Relaxed surfaces of Ta2Mn3Ir (R-3m)

Miller indices refer to the conventional cell with roughly a = 4.8 Å, c = 12.8 Å. A slab's termination, or an adsorbate's site, needn't be the most stable one. Unless it was free, the lattice is the bulk crystal's, which may come from another functional.

A (01-15) slab (8 Ir, 24 Mn and 16 Ta atoms, net moment 1.9 μB), relaxed in RPBE:
48
Lattice="4.8959 0 0 0 16.3815 0 0 0 23.5534" pbc="T T F"
Mn 4.843 16.073 7.224
Mn 3.54 14.094 8.383
Ir 0.143 1.815 8.47
Ta 2.625 3.344 8.537
Mn 1.234 6.047 8.468
Mn 3.574 6.132 8.471
Mn 1.019 14.167 8.463
Ta 0.112 11.531 8.58
Ir 2.482 9.751 8.655
Ta 2.428 0.441 8.84
Ta 4.881 8.678 9.09
Mn 2.464 12.229 9.503
Mn 0.058 4.186 9.557
Ta 4.82 16.119 10.361
Mn 3.691 2.358 10.648
Ta 2.398 7.932 10.644
Ir 2.404 14.564 10.598
Mn 1.214 2.361 10.699
Ir 0.012 6.439 10.691
Mn 1.229 10.545 10.803
Mn 3.613 10.528 10.812
Ta 2.515 4.941 10.974
Ta 4.868 13.132 10.953
Mn 2.44 0.488 11.651
Mn 4.888 8.699 11.902
Ta 0.067 4.246 12.579
Ta 2.42 12.436 12.6
Mn 1.165 15.04 12.741
Mn 3.677 15.023 12.751
Ta 4.846 1.254 12.909
Ir 2.46 2.748 12.863
Mn 1.243 6.828 12.906
Mn 3.662 6.825 12.855
Ir 4.852 11.004 12.956
Ta 2.372 9.449 13.192
Mn 2.506 5.001 13.997
Mn 0.016 13.339 14.05
Ta 2.433 0.509 14.464
Ta 4.876 8.746 14.713
Ir 0.034 15.817 14.898
Ta 0.177 5.843 15.016
Ta 2.56 14.037 14.974
Mn 1.126 3.055 15.082
Mn 3.682 3.139 15.085
Ir 2.591 7.372 15.083
Mn 3.467 11.401 15.091
Mn 1.092 11.473 15.17
Mn 2.395 9.495 16.329

A (01-15) slab with S added as an adsorbate (16 Ir, 48 Mn, 1 S and 32 Ta atoms, net moment 3.5 μB), relaxed in RPBE with the first 50 atoms held:
97
Lattice="9.7919 0 0 0 16.3815 0 0 0 23.5534" pbc="T T F"
Mn 4.843 16.073 5.974
Mn 9.739 16.073 5.974
Mn 3.54 14.094 7.133
Mn 8.436 14.094 7.133
Ir 0.143 1.815 7.22
Ir 5.039 1.815 7.22
Mn 1.234 6.047 7.218
Mn 6.13 6.047 7.218
Mn 3.574 6.132 7.221
Mn 8.47 6.132 7.221
Mn 1.019 14.167 7.213
Mn 5.915 14.167 7.213
Ta 2.625 3.344 7.287
Ta 7.521 3.344 7.287
Ta 0.112 11.531 7.33
Ta 5.008 11.531 7.33
Ir 2.482 9.751 7.405
Ir 7.378 9.751 7.405
Ta 2.428 0.441 7.59
Ta 7.324 0.441 7.59
Ta 4.881 8.678 7.84
Ta 9.777 8.678 7.84
Mn 0.058 4.186 8.307
Mn 4.954 4.186 8.307
Mn 2.464 12.229 8.253
Mn 7.36 12.229 8.253
Ta 4.82 16.119 9.111
Ta 9.716 16.119 9.111
Ir 2.404 14.564 9.348
Ir 7.3 14.564 9.348
Mn 1.214 2.361 9.449
Mn 3.691 2.358 9.398
Mn 6.11 2.361 9.449
Mn 8.587 2.358 9.398
Ir 0.012 6.439 9.441
Ir 4.908 6.439 9.441
Ta 2.398 7.932 9.394
Ta 7.294 7.932 9.394
Mn 1.229 10.545 9.553
Mn 3.613 10.528 9.562
Mn 6.125 10.545 9.553
Mn 8.509 10.528 9.562
Ta 2.515 4.941 9.724
Ta 7.411 4.941 9.724
Ta 4.868 13.132 9.703
Ta 9.764 13.132 9.703
Mn 2.44 0.488 10.401
Mn 7.336 0.488 10.401
Mn 4.888 8.699 10.652
Mn 9.784 8.699 10.652
Ta 0.066 4.244 11.324
Ta 4.96 4.244 11.331
Ta 2.434 12.429 11.355
Ta 7.325 12.43 11.361
Mn 1.167 15.048 11.485
Mn 3.675 15.026 11.5
Mn 6.062 15.041 11.489
Mn 8.569 15.028 11.5
Ir 2.463 2.75 11.609
Ir 7.356 2.745 11.613
Mn 3.662 6.824 11.604
Mn 6.141 6.83 11.639
Mn 8.56 6.815 11.608
Ta 4.848 1.251 11.657
Ta 9.745 1.258 11.655
Mn 1.24 6.827 11.657
Ir 4.844 11.002 11.703
Ir 9.746 11.016 11.704
Ta 7.282 9.456 11.943
Ta 2.354 9.438 11.965
Mn 2.506 5 12.742
Mn 7.391 4.995 12.749
Mn 0.033 13.342 12.789
Mn 4.933 13.343 12.788
Ta 2.434 0.526 13.22
Ta 7.336 0.506 13.212
Ta 4.893 8.743 13.481
Ta 9.74 8.74 13.514
Ir 0.04 15.815 13.643
Ir 4.934 15.824 13.649
Ta 0.181 5.856 13.742
Ta 7.455 14.035 13.727
Ta 2.578 14.065 13.701
Mn 6.019 3.045 13.836
Mn 1.125 3.06 13.828
Mn 3.68 3.139 13.835
Mn 8.577 3.145 13.835
Ta 5.038 5.821 13.788
Ir 2.625 7.375 13.831
Ir 7.393 7.351 13.816
Mn 3.513 11.4 13.863
Mn 8.37 11.447 13.871
Mn 1.176 11.547 13.88
Mn 6.027 11.459 13.889
Mn 2.336 9.502 15.081
Mn 7.304 9.478 15.11
S 9.733 10.342 15.505

A (01-15) slab with S added as an adsorbate (16 Ir, 48 Mn, 1 S and 32 Ta atoms, net moment 2.3 μB), relaxed in RPBE with the first 50 atoms held:
97
Lattice="9.7919 0 0 0 16.3815 0 0 0 23.5534" pbc="T T F"
Mn 4.843 16.073 5.974
Mn 9.739 16.073 5.974
Mn 3.54 14.094 7.133
Mn 8.436 14.094 7.133
Ir 0.143 1.815 7.22
Ir 5.039 1.815 7.22
Mn 1.234 6.047 7.218
Mn 6.13 6.047 7.218
Mn 3.574 6.132 7.221
Mn 8.47 6.132 7.221
Mn 1.019 14.167 7.213
Mn 5.915 14.167 7.213
Ta 2.625 3.344 7.287
Ta 7.521 3.344 7.287
Ta 0.112 11.531 7.33
Ta 5.008 11.531 7.33
Ir 2.482 9.751 7.405
Ir 7.378 9.751 7.405
Ta 2.428 0.441 7.59
Ta 7.324 0.441 7.59
Ta 4.881 8.678 7.84
Ta 9.777 8.678 7.84
Mn 0.058 4.186 8.307
Mn 4.954 4.186 8.307
Mn 2.464 12.229 8.253
Mn 7.36 12.229 8.253
Ta 4.82 16.119 9.111
Ta 9.716 16.119 9.111
Ir 2.404 14.564 9.348
Ir 7.3 14.564 9.348
Mn 1.214 2.361 9.449
Mn 3.691 2.358 9.398
Mn 6.11 2.361 9.449
Mn 8.587 2.358 9.398
Ir 0.012 6.439 9.441
Ir 4.908 6.439 9.441
Ta 2.398 7.932 9.394
Ta 7.294 7.932 9.394
Mn 1.229 10.545 9.553
Mn 3.613 10.528 9.562
Mn 6.125 10.545 9.553
Mn 8.509 10.528 9.562
Ta 2.515 4.941 9.724
Ta 7.411 4.941 9.724
Ta 4.868 13.132 9.703
Ta 9.764 13.132 9.703
Mn 2.44 0.488 10.401
Mn 7.336 0.488 10.401
Mn 4.888 8.699 10.652
Mn 9.784 8.699 10.652
Ta 0.067 4.243 11.316
Ta 7.312 12.441 11.345
Ta 4.966 4.254 11.383
Ta 2.42 12.435 11.35
Mn 1.164 15.039 11.49
Mn 3.679 15.019 11.498
Mn 6.059 15.038 11.489
Mn 8.576 15.022 11.499
Ir 2.475 2.745 11.618
Ir 7.333 2.741 11.625
Mn 3.677 6.82 11.614
Mn 6.142 6.838 11.634
Mn 8.563 6.828 11.625
Ta 4.843 1.26 11.677
Ta 9.743 1.26 11.655
Mn 1.23 6.825 11.668
Ir 4.848 11.006 11.707
Ir 9.752 11.003 11.702
Ta 2.367 9.442 11.942
Ta 7.274 9.464 11.937
Mn 2.499 5.009 12.715
Mn 7.399 4.998 12.746
Mn 0.018 13.338 12.796
Mn 4.91 13.334 12.803
Ta 2.422 0.499 13.206
Ta 7.336 0.484 13.202
Ta 4.888 8.738 13.448
Ta 9.763 8.766 13.465
Ir 4.923 15.805 13.645
Ta 0.162 5.868 13.747
Ta 2.555 14.034 13.729
Ta 7.453 14.019 13.726
Ir 0.031 15.8 13.651
Mn 1.125 3.065 13.819
Mn 8.604 3.119 13.811
Ir 7.365 7.341 13.822
Ir 2.637 7.36 13.832
Mn 3.462 11.397 13.849
Mn 8.359 11.409 13.824
Mn 6.102 3.006 13.903
Mn 3.63 3.108 13.884
Ta 5.012 5.766 13.931
Mn 1.084 11.474 13.921
Mn 5.989 11.464 13.925
Mn 2.364 9.481 15.072
Mn 7.342 9.492 15.051
S 4.888 4.005 15.616

A (01-15) slab with S added as an adsorbate (16 Ir, 48 Mn, 1 S and 32 Ta atoms, net moment 3.9 μB), relaxed in RPBE with the first 50 atoms held:
97
Lattice="9.7919 0 0 0 16.3815 0 0 0 23.5534" pbc="T T F"
Mn 4.843 16.073 5.974
Mn 9.739 16.073 5.974
Mn 3.54 14.094 7.133
Mn 8.436 14.094 7.133
Ir 0.143 1.815 7.22
Ir 5.039 1.815 7.22
Mn 1.234 6.047 7.218
Mn 6.13 6.047 7.218
Mn 3.574 6.132 7.221
Mn 8.47 6.132 7.221
Mn 1.019 14.167 7.213
Mn 5.915 14.167 7.213
Ta 2.625 3.344 7.287
Ta 7.521 3.344 7.287
Ta 0.112 11.531 7.33
Ta 5.008 11.531 7.33
Ir 2.482 9.751 7.405
Ir 7.378 9.751 7.405
Ta 2.428 0.441 7.59
Ta 7.324 0.441 7.59
Ta 4.881 8.678 7.84
Ta 9.777 8.678 7.84
Mn 0.058 4.186 8.307
Mn 4.954 4.186 8.307
Mn 2.464 12.229 8.253
Mn 7.36 12.229 8.253
Ta 4.82 16.119 9.111
Ta 9.716 16.119 9.111
Ir 2.404 14.564 9.348
Ir 7.3 14.564 9.348
Mn 1.214 2.361 9.449
Mn 3.691 2.358 9.398
Mn 6.11 2.361 9.449
Mn 8.587 2.358 9.398
Ir 0.012 6.439 9.441
Ir 4.908 6.439 9.441
Ta 2.398 7.932 9.394
Ta 7.294 7.932 9.394
Mn 1.229 10.545 9.553
Mn 3.613 10.528 9.562
Mn 6.125 10.545 9.553
Mn 8.509 10.528 9.562
Ta 2.515 4.941 9.724
Ta 7.411 4.941 9.724
Ta 4.868 13.132 9.703
Ta 9.764 13.132 9.703
Mn 2.44 0.488 10.401
Mn 7.336 0.488 10.401
Mn 4.888 8.699 10.652
Mn 9.784 8.699 10.652
Ta 0.07 4.243 11.329
Ta 4.969 4.235 11.333
Ta 2.419 12.439 11.349
Ta 7.318 12.44 11.346
Mn 3.671 15.027 11.501
Mn 6.063 15.041 11.486
Mn 8.575 15.025 11.495
Mn 1.175 15.051 11.49
Ir 2.461 2.745 11.624
Ir 7.361 2.745 11.608
Mn 3.664 6.828 11.6
Mn 8.557 6.827 11.603
Ta 4.819 1.248 11.663
Ta 9.762 1.255 11.664
Mn 1.239 6.84 11.651
Mn 6.135 6.828 11.656
Ir 4.851 11.005 11.699
Ir 9.749 11.002 11.705
Ta 2.375 9.453 11.941
Ta 7.265 9.451 11.941
Mn 2.504 5.01 12.722
Mn 7.413 5.007 12.745
Mn 4.914 13.335 12.778
Mn 9.79 13.332 12.786
Ta 7.333 0.505 13.199
Ta 2.423 0.569 13.369
Ta 4.872 8.76 13.471
Ta 9.771 8.751 13.459
Ir 0.003 15.778 13.637
Ir 4.955 15.788 13.644
Ta 7.439 14.023 13.732
Ta 2.562 14.069 13.689
Mn 1.073 3.143 13.839
Mn 6.021 3.064 13.811
Mn 3.718 3.206 13.845
Mn 8.588 3.155 13.819
Ta 0.172 5.855 13.771
Ta 5.069 5.87 13.751
Ir 2.585 7.368 13.831
Ir 7.484 7.381 13.831
Mn 3.478 11.402 13.841
Mn 8.369 11.399 13.843
Mn 1.1 11.488 13.919
Mn 5.999 11.469 13.906
Mn 2.389 9.495 15.073
Mn 7.293 9.502 15.079
S 2.425 2.031 15.349

A (01-15) slab (16 Ir, 48 Mn and 32 Ta atoms, net moment 4.1 μB), relaxed in RPBE with the first 50 atoms held:
96
Lattice="9.7919 0 0 0 16.3815 0 0 0 23.5534" pbc="T T F"
Mn 4.843 16.073 5.974
Mn 9.739 16.073 5.974
Mn 3.54 14.094 7.133
Mn 8.436 14.094 7.133
Ir 0.143 1.815 7.22
Ir 5.039 1.815 7.22
Mn 1.234 6.047 7.218
Mn 6.13 6.047 7.218
Mn 3.574 6.132 7.221
Mn 8.47 6.132 7.221
Mn 1.019 14.167 7.213
Mn 5.915 14.167 7.213
Ta 2.625 3.344 7.287
Ta 7.521 3.344 7.287
Ta 0.112 11.531 7.33
Ta 5.008 11.531 7.33
Ir 2.482 9.751 7.405
Ir 7.378 9.751 7.405
Ta 2.428 0.441 7.59
Ta 7.324 0.441 7.59
Ta 4.881 8.678 7.84
Ta 9.777 8.678 7.84
Mn 0.058 4.186 8.307
Mn 4.954 4.186 8.307
Mn 2.464 12.229 8.253
Mn 7.36 12.229 8.253
Ta 4.82 16.119 9.111
Ta 9.716 16.119 9.111
Ir 2.404 14.564 9.348
Ir 7.3 14.564 9.348
Mn 1.214 2.361 9.449
Mn 3.691 2.358 9.398
Mn 6.11 2.361 9.449
Mn 8.587 2.358 9.398
Ir 0.012 6.439 9.441
Ir 4.908 6.439 9.441
Ta 2.398 7.932 9.394
Ta 7.294 7.932 9.394
Mn 1.229 10.545 9.553
Mn 3.613 10.528 9.562
Mn 6.125 10.545 9.553
Mn 8.509 10.528 9.562
Ta 2.515 4.941 9.724
Ta 7.411 4.941 9.724
Ta 4.868 13.132 9.703
Ta 9.764 13.132 9.703
Mn 2.44 0.488 10.401
Mn 7.336 0.488 10.401
Mn 4.888 8.699 10.652
Mn 9.784 8.699 10.652
Ta 0.068 4.244 11.328
Ta 4.962 4.243 11.328
Ta 2.418 12.437 11.348
Ta 7.315 12.435 11.348
Mn 1.166 15.041 11.491
Mn 3.677 15.024 11.5
Mn 6.064 15.041 11.494
Mn 8.573 15.018 11.501
Ir 2.461 2.747 11.612
Ir 7.355 2.746 11.614
Mn 3.661 6.823 11.603
Mn 8.557 6.82 11.603
Ta 4.847 1.252 11.66
Ta 9.741 1.252 11.659
Mn 1.24 6.826 11.66
Mn 6.136 6.827 11.657
Ir 4.853 11 11.708
Ir 9.751 11.003 11.705
Ta 2.371 9.448 11.944
Ta 7.268 9.45 11.939
Mn 2.504 4.998 12.747
Mn 7.402 4.999 12.75
Mn 0.016 13.34 12.799
Mn 4.91 13.337 12.794
Ta 2.433 0.51 13.215
Ta 7.33 0.504 13.214
Ta 4.877 8.748 13.463
Ta 9.767 8.75 13.462
Ir 0.028 15.82 13.646
Ta 2.561 14.039 13.722
Ta 7.453 14.029 13.725
Ir 4.924 15.812 13.652
Mn 1.128 3.055 13.832
Mn 3.686 3.138 13.833
Mn 6.024 3.055 13.834
Mn 8.58 3.136 13.835
Ta 0.177 5.848 13.764
Ta 5.071 5.844 13.765
Ir 2.593 7.372 13.832
Ir 7.486 7.375 13.829
Mn 3.467 11.411 13.838
Mn 8.365 11.396 13.838
Mn 1.087 11.479 13.923
Mn 5.99 11.474 13.923
Mn 2.388 9.499 15.068
Mn 7.292 9.497 15.075
